Relaxed surfaces of BiBHf5Si5O24 (Imm2)

Miller indices refer to the conventional cell with roughly a = 6.6 Å, b = 19.7 Å, c = 5.9 Å. A slab's termination, or an adsorbate's site, needn't be the most stable one. Unless it was free, the lattice is the bulk crystal's, which may come from another functional.

A (010) slab (2 B, 2 Bi, 10 Hf, 48 O and 10 Si atoms), relaxed in r2SCAN+rVV10 with the first 44 atoms held:
72
Lattice="5.91 0 0 0 6.5557 0 0 0 33.8182" pbc="T T F"
Hf 4.491 3.278 11.949
Hf 0.01 0 12.011
Si 2.961 0 11.998
O 4.037 1.213 11.995
O 0.435 2.063 11.988
Si 1.494 3.278 12.007
O 0.435 4.493 11.988
O 4.037 5.343 11.995
O 1.908 0 13.226
O 2.566 3.278 13.206
O 4.863 3.278 14.048
O 5.521 0 14.068
Hf 1.536 0 15.325
Si 4.449 0 15.268
O 3.39 1.215 15.286
O 1.082 2.065 15.279
Si 0.006 3.278 15.276
Hf 2.965 3.278 15.263
O 1.082 4.491 15.279
O 3.39 5.34 15.286
O 5.565 0 16.452
O 4.827 3.278 16.482
O 2.504 3.278 17.336
O 1.964 0 17.41
B 2.943 0 18.555
Bi 5.882 0 18.555
O 3.921 1.152 18.555
O 0.322 2.109 18.555
Si 1.452 3.278 18.555
Hf 4.334 3.278 18.555
O 0.322 4.447 18.555
O 3.921 5.404 18.555
O 1.964 0 19.701
O 2.504 3.278 19.774
O 4.827 3.278 20.628
O 5.565 0 20.659
Hf 1.536 0 21.785
Si 4.449 0 21.843
O 3.39 1.215 21.824
O 1.082 2.065 21.831
Si 0.006 3.278 21.834
Hf 2.965 3.278 21.848
O 1.082 4.491 21.831
O 3.39 5.34 21.824
O 5.643 0 7.492
O 4.886 3.278 7.634
O 3.255 1.134 8.519
O 3.255 5.422 8.519
Si 4.46 0 8.563
O 0.995 2.135 8.694
Bi 3.011 3.278 8.719
B 5.889 3.278 8.739
O 0.995 4.421 8.694
Hf 1.339 0 8.763
O 5.393 0 9.923
O 4.972 3.278 9.928
O 1.867 0 10.787
O 2.608 3.278 10.806
O 5.542 0 23.036
O 4.844 3.278 23.054
O 1.969 0 23.875
O 2.513 3.278 23.903
Hf 0.089 0 25.058
Hf 4.41 3.278 25.082
Si 2.942 0 25.22
O 4.084 1.182 25.226
O 4.084 5.373 25.226
O 0.406 2.096 25.258
Si 1.549 3.278 25.255
O 0.406 4.459 25.258
O 1.747 0 26.288
O 2.754 3.278 26.313

A (110) slab (2 B, 2 Bi, 10 Hf, 48 O and 10 Si atoms), relaxed in r2SCAN+rVV10 with the first 32 atoms held:
72
Lattice="5.91 0 0 2.955 10.3679 0 0 0 28.6512" pbc="T T F"
Si 1.452 1.036 11.703
Hf 4.334 1.036 11.703
O 6.992 4.528 11.817
O 5.459 10.248 12.088
O 7.782 9.437 12.358
O 3.39 4.79 12.626
Si 2.961 8.294 12.739
Hf 5.92 8.281 12.744
O 6.232 1.406 12.812
O 7.818 7.128 13.128
O 5.521 6.329 13.394
O 3.921 1.708 13.719
Hf 1.536 5.137 13.791
Si 4.449 5.191 13.773
O 4.037 8.679 13.889
O 5.565 4.068 14.147
O 1.964 3.159 14.45
O 6.345 8.955 14.693
B 2.943 2.073 14.812
Bi 5.882 2.073 14.812
O 3.39 5.558 14.932
O 1.964 0.986 15.175
O 5.565 0.077 15.477
O 6.992 5.834 15.736
Hf 4.491 9.376 15.834
O 3.921 2.437 15.905
Si 7.404 9.322 15.852
O 2.566 8.184 16.231
O 4.863 7.385 16.497
O 6.232 2.739 16.813
Hf 2.965 6.232 16.881
Si 5.916 6.219 16.885
O 3.097 0.297 7.489
O 2.27 1.246 8.348
O 6.134 6.951 8.46
Bi 0.021 0.052 8.562
B 2.883 0.008 8.897
O 2.616 8.282 8.965
O 4.86 9.358 9.173
O 1.239 3.758 9.538
Si 7.354 7.226 9.473
Hf 4.514 7.324 9.664
O 3.983 0.182 9.775
O 2.584 6.103 9.854
O 4.844 5.261 10.196
O 0.346 0.705 10.57
Si 5.967 4.119 10.565
Hf 2.92 4.184 10.69
O 6.417 7.632 10.776
O 4.81 2.981 10.887
O 2.531 2.181 11.336
O 4.042 7.894 11.593
O 6.323 9.722 17.004
O 4.817 5.069 17.205
O 2.487 4.304 17.674
Hf 4.351 3.082 17.817
O 3.934 10.015 17.799
O 6.989 6.641 18.029
Si 1.357 3.174 18.052
O 2.49 2.051 18.409
O 4.731 1.171 18.691
O 3.442 6.786 18.863
Hf 5.778 10.366 18.927
O 6.043 3.513 19.024
Si 5.9 0.079 19.068
O 7.728 9.312 19.494
O 5.406 8.48 19.72
Hf 7.377 7.331 19.928
O 1.169 0.444 20.085
Si 4.42 7.197 20.162
O 5.727 6.307 20.595
O 3.12 7.38 21.141

A (130) slab (3 B, 3 Bi, 15 Hf, 72 O and 15 Si atoms), relaxed in r2SCAN+rVV10 with the first 36 atoms held:
108
Lattice="5.91 0 0 2.955 13.9086 0 0 0 28.3254" pbc="T T F"
O 5.459 3.176 12.14
O 6.345 6.084 12.15
O 2.566 7.804 12.148
O 3.39 10.734 12.136
O 3.277 1.487 12.176
O 5.565 12.417 12.171
Hf 1.379 2.314 13.002
Si 4.407 2.314 13.002
Hf 4.491 6.916 13.037
Si 1.494 6.956 12.996
Si 4.449 11.58 13.009
Hf 7.446 11.62 12.968
O 3.277 3.14 13.829
O 2.61 6.119 13.833
O 5.459 1.452 13.864
O 6.345 7.802 13.869
O 5.521 10.732 13.857
O 3.39 12.452 13.855
O 1.872 0.848 14.468
O 0.966 3.817 14.506
O 4.919 5.441 14.51
O 4.037 8.408 14.465
O 7.818 10.136 14.452
O 6.992 13.048 14.461
Bi 2.927 4.631 15.32
B 5.898 4.631 15.32
Si 2.961 9.267 15.32
Hf 5.92 9.277 15.311
Hf 2.965 13.894 15.33
Si 5.916 13.904 15.32
O 4.919 3.821 16.13
O 6.876 5.446 16.135
O 4.037 0.854 16.176
O 1.872 8.415 16.173
O 4.037 10.123 16.18
O 4.863 13.035 16.189
O 6.185 1.654 7.405
O 2.868 2.906 7.427
O 3.143 6.334 7.399
O 5.743 7.569 7.4
O 5.992 10.994 7.446
O 2.673 12.248 7.421
Si 1.543 2.32 8.174
Si 4.442 6.952 8.181
Si 7.316 11.581 8.193
Hf 1.489 6.952 8.444
Hf 4.557 2.244 8.505
Hf 4.301 11.656 8.521
O 2.582 1.362 9.108
O 6.461 3.268 9.134
O 5.424 5.986 9.139
O 3.459 7.916 9.139
O 2.404 10.634 9.149
O 6.273 12.539 9.126
O 1.907 5.509 9.84
O 6.976 8.389 9.844
O 4.958 0.846 9.911
O 4.055 3.735 9.855
O 4.815 10.16 9.867
O 3.893 13.069 9.915
Bi 2.937 0.004 10.689
B 5.901 0.007 10.733
Si 2.97 4.616 10.691
Hf 5.921 4.638 10.658
Hf 2.96 9.254 10.673
Si 5.906 9.276 10.694
O 0.97 0.805 11.522
O 1.878 3.771 11.534
O 4.033 5.483 11.543
O 6.988 10.127 11.539
O 7.875 13.119 11.519
O 4.862 8.399 11.553
O 5.466 7.791 16.746
O 0.438 1.465 16.781
O 2.607 3.147 16.817
O 3.293 6.103 16.809
O 6.339 10.727 16.777
O 8.464 12.442 16.802
Si 1.494 2.309 17.648
Hf 4.486 2.349 17.626
Si 4.415 6.955 17.624
Hf 7.329 6.957 17.624
Si 7.392 11.581 17.641
Hf 4.443 11.543 17.681
O 2.574 1.436 18.48
O 6.347 3.212 18.483
O 5.49 6.105 18.494
O 3.318 7.779 18.467
O 2.557 10.736 18.513
O 6.307 12.422 18.508
O 6.89 8.53 19.018
O 4.867 9.967 19.029
O 4.96 0.954 19.156
O 3.953 3.699 19.187
O 1.931 5.622 19.199
O 3.97 12.917 19.213
B 5.97 9.403 19.702
Hf 5.918 4.652 19.881
Hf 5.933 13.9 19.878
Bi 2.876 9.244 20.009
Si 0.028 0.004 20.13
Si 2.954 4.665 20.13
O 6.675 10.309 20.666
O 1.324 0.642 20.906
O 1.668 4.029 20.926
O 4.244 5.324 20.902
O 7.598 13.298 20.923
O 5.837 9.131 21.127

A (010) slab (2 B, 2 Bi, 10 Hf, 48 O and 10 Si atoms), relaxed in r2SCAN+rVV10:
72
Lattice="5.91 0 0 0 6.5557 0 0 0 33.8511" pbc="T T F"
O 4.7 3.278 7.545
O 5.739 0 7.553
Si 4.506 0 8.565
O 3.372 1.183 8.581
O 1.127 2.095 8.625
Si 5.89 3.278 8.622
O 1.127 4.461 8.625
O 3.372 5.373 8.581
Hf 1.514 0 8.84
Hf 3.029 3.278 8.77
O 5.513 0 9.902
O 4.881 3.278 9.953
O 1.944 0 10.85
O 2.521 3.278 10.792
B 2.927 0 12.018
Bi 5.838 0 11.995
O 3.896 1.155 12.013
O 0.33 2.103 12.015
Si 1.453 3.278 12.01
Hf 4.349 3.278 12.015
O 0.33 4.452 12.015
O 3.896 5.401 12.013
O 1.946 0 13.142
O 2.502 3.278 13.229
O 5.552 0 14.101
O 4.827 3.278 14.085
Hf 1.528 0 15.226
Si 4.441 0 15.289
O 3.384 1.216 15.27
O 1.074 2.064 15.288
Si 0 3.278 15.295
Hf 2.959 3.278 15.304
O 1.074 4.491 15.288
O 3.384 5.34 15.27
O 5.511 0 16.489
O 4.858 3.278 16.522
O 1.903 0 17.329
O 2.556 3.278 17.362
Hf 0.004 0 18.547
Si 2.955 0 18.557
O 4.029 1.214 18.563
O 0.43 2.062 18.581
Si 1.486 3.278 18.562
Hf 4.483 3.278 18.625
O 0.43 4.494 18.581
O 4.029 5.342 18.563
O 1.872 0 19.766
O 2.597 3.278 19.75
O 5.457 0 20.622
O 4.901 3.278 20.709
Hf 1.394 0 21.836
Si 4.408 0 21.841
O 3.285 1.175 21.836
O 0.941 2.123 21.838
B 5.882 3.278 21.833
O 0.941 4.432 21.838
O 3.285 5.381 21.836
Bi 2.883 3.278 21.856
O 4.899 3.278 23.001
O 5.476 0 23.059
O 1.926 0 23.899
O 2.558 3.278 23.949
Hf 4.469 3.278 25.011
Hf 0.074 0 25.081
Si 2.935 0 25.229
O 4.082 1.183 25.226
O 4.082 5.373 25.226
O 0.417 2.095 25.27
Si 1.551 3.278 25.286
O 0.417 4.461 25.27
O 1.745 0 26.306
O 2.784 3.278 26.298
